Relaxed structures: Fm-3m Au(111) on Cmcm MgTi2O5(001)

5 cells of Au(111) on 2 of MgTi2O5(001), with [1-21] along [1-10]; the film is strained by +3.3% and −4.2% in the plane and +0.6% along its normal. The learned potential PET-MAD placed the film on the substrate, for up to three pairs of terminations. DFT then relaxed up to 6 Å on each side of the interface, with the rest of the substrate held and the rest of the film rigid, and the same atoms of each slab alone.

The interface (Au25Mg8O40Ti16), relaxed in r2SCAN+rVV10:
89
Lattice="-1.8658 4.8526 0 -5.5974 -4.8526 0 0 0 44.8" pbc="T T F"
O -3.732 -0.426 7.071
O -1.867 4.427 7.071
O -3.731 -3.081 7.551
O -1.866 1.772 7.551
Ti -5.599 -3.632 7.721
Ti -3.733 1.22 7.721
Ti -3.733 -1.372 8.733
Ti -1.867 3.481 8.733
O -5.598 -1.822 8.811
O -3.732 3.031 8.811
O -5.599 -4.426 9.359
O -3.733 0.427 9.359
Mg -5.598 -2.924 10.717
O -3.731 -2.109 10.665
Mg -3.732 1.929 10.717
O -1.865 2.743 10.665
O -5.597 -4.396 12.041
O -3.732 0.456 12.041
Ti -3.732 -1.293 12.507
Ti -1.866 3.56 12.507
O -5.597 -1.808 12.551
O -3.732 3.044 12.551
Ti -5.597 -3.56 13.84
O -3.732 -3.044 13.796
Ti -3.732 1.293 13.84
O -1.866 1.808 13.796
O -3.732 -0.456 14.306
O -1.866 4.396 14.306
O -5.597 -2.737 15.666
Mg -3.732 -1.907 15.666
O -3.732 2.116 15.666
Mg -1.866 2.945 15.666
O -3.732 -0.456 17.026
O -1.866 4.396 17.026
Ti -5.597 -3.56 17.491
O -3.732 -3.044 17.535
Ti -3.732 1.293 17.491
O -1.866 1.808 17.535
O -5.597 -1.808 18.78
Ti -3.732 -1.293 18.825
O -3.732 3.044 18.78
Ti -1.866 3.56 18.825
O -5.597 -4.396 19.29
O -3.732 0.456 19.29
Mg -5.595 -2.95 20.664
O -3.731 -2.112 20.651
Mg -3.731 1.902 20.663
O -1.864 2.746 20.657
O -5.599 -4.405 22.026
O -3.723 0.441 22.012
O -5.596 -1.786 22.523
Ti -3.728 -1.282 22.462
O -3.728 3.056 22.525
Ti -1.864 3.564 22.466
O -3.732 -3.067 23.721
O -1.858 1.803 23.721
Ti -5.597 -3.549 23.835
Ti -3.727 1.302 23.845
O -3.721 -0.445 24.323
O -1.873 4.422 24.336
Mg -3.721 -1.992 25.485
O -3.725 2.185 25.538
Mg -1.873 2.876 25.502
O -5.596 -2.622 25.558
Au -5.565 -2.457 28.01
Au -5.204 0.464 28.069
Au -2.597 1.432 28.085
Au -2.212 4.345 28.078
Au -2.963 -1.429 28.151
Au -4.96 -3.955 30.477
Au -4.599 -1.07 30.496
Au -1.966 -0.088 30.519
Au -4.209 1.839 30.511
Au -1.595 2.813 30.477
Au -3.959 -2.606 32.86
Au -6.198 -0.665 32.86
Au -3.585 0.305 32.86
Au -0.973 1.276 32.86
Au -3.212 3.217 32.86
Au -5.577 -2.262 35.246
Au -2.965 -1.291 35.246
Au -5.204 0.65 35.246
Au -2.592 1.62 35.246
Au -2.219 4.532 35.246
Au -4.961 -3.859 37.693
Au -4.588 -0.948 37.693
Au -1.976 0.023 37.693
Au -4.215 1.964 37.693
Au -1.603 2.934 37.693

The strained slab of Fm-3m Au(111) alone (Au25), relaxed in r2SCAN+rVV10:
25
Lattice="-1.8658 4.8526 0 -5.5974 -4.8526 0 0 0 23.04" pbc="T T F"
Au -5.539 -2.396 6.687
Au -2.929 -1.423 6.689
Au -5.168 0.515 6.688
Au -2.557 1.491 6.687
Au -2.184 4.402 6.688
Au -4.944 -3.95 9.134
Au -4.572 -1.035 9.134
Au -1.958 -0.072 9.132
Au -4.199 1.875 9.135
Au -1.583 2.838 9.131
Au -3.955 -2.604 11.52
Au -6.194 -0.663 11.52
Au -3.582 0.307 11.52
Au -0.97 1.278 11.52
Au -3.209 3.219 11.52
Au -5.574 -2.26 13.905
Au -2.962 -1.29 13.905
Au -5.201 0.652 13.905
Au -2.589 1.622 13.905
Au -2.216 4.534 13.905
Au -4.958 -3.858 16.353
Au -4.585 -0.946 16.353
Au -1.973 0.024 16.353
Au -4.212 1.965 16.353
Au -1.599 2.936 16.353

The interface (Au25Mg8O40Ti16), relaxed in r2SCAN+rVV10:
89
Lattice="-1.8658 4.8526 0 -5.5974 -4.8526 0 0 0 44.8" pbc="T T F"
O -3.73 -2.227 7.128
O -1.865 2.626 7.128
Mg -5.598 -2.83 7.253
Mg -3.732 2.023 7.253
O -5.599 -4.418 8.344
O -3.733 0.435 8.344
Ti -3.733 -1.315 8.823
Ti -1.867 3.538 8.823
O -5.599 -1.78 8.979
O -3.733 3.073 8.979
Ti -5.595 -3.59 10.222
O -3.732 -3.074 10.156
Ti -3.729 1.262 10.222
O -1.866 1.778 10.156
O -3.731 -0.453 10.667
O -1.865 4.399 10.667
O -5.597 -2.737 12.027
Mg -3.732 -1.907 12.027
O -3.732 2.116 12.027
Mg -1.866 2.945 12.027
O -3.732 -0.456 13.387
O -1.866 4.396 13.387
Ti -5.597 -3.56 13.853
O -3.732 -3.044 13.897
Ti -3.732 1.293 13.853
O -1.866 1.808 13.897
O -5.597 -1.808 15.142
O -3.732 3.044 15.142
Ti -3.732 -1.293 15.186
Ti -1.866 3.56 15.186
O -5.597 -4.396 15.652
O -3.732 0.456 15.652
Mg -5.597 -2.945 17.012
O -3.732 -2.116 17.012
Mg -3.732 1.907 17.012
O -1.866 2.737 17.012
O -5.597 -4.396 18.371
O -3.732 0.456 18.371
Ti -3.732 -1.293 18.837
Ti -1.866 3.56 18.837
O -5.597 -1.808 18.881
O -3.732 3.044 18.881
O -3.732 -3.044 20.126
O -1.866 1.808 20.126
Ti -5.597 -3.56 20.17
Ti -3.732 1.293 20.17
O -3.732 -0.456 20.636
O -1.866 4.396 20.636
O -5.6 -2.75 22.007
Mg -3.734 -1.93 21.964
O -3.731 2.108 22.003
Mg -1.866 2.925 21.968
O -3.739 -0.433 23.318
O -1.871 4.413 23.331
Ti -5.598 -3.498 23.91
O -3.736 -3.038 23.853
Ti -3.737 1.364 23.908
O -1.867 1.81 23.865
Ti -3.736 -1.224 24.977
Ti -1.868 3.61 24.996
O -5.598 -1.767 25.073
O -3.74 3.097 25.059
O -5.582 -4.417 25.605
O -3.747 0.449 25.589
Au -5.086 -1.392 28.046
Au -4.718 1.554 28.034
Au -2.104 2.516 28.005
Au -5.464 -4.276 28.059
Au -2.477 -0.43 28.088
Au -1.494 0.956 30.45
Au -4.476 -2.938 30.457
Au -6.717 -0.982 30.452
Au -4.108 -0.014 30.458
Au -3.722 2.881 30.474
Au -6.083 -2.531 32.82
Au -3.471 -1.56 32.82
Au -0.859 -0.59 32.82
Au -5.71 0.381 32.82
Au -3.098 1.351 32.82
Au -5.463 -4.128 35.205
Au -5.09 -1.216 35.205
Au -2.478 -0.246 35.205
Au -4.717 1.695 35.205
Au -2.105 2.666 35.205
Au -4.474 -2.814 37.652
Au -6.713 -0.873 37.652
Au -4.101 0.098 37.652
Au -1.489 1.068 37.652
Au -3.728 3.01 37.652
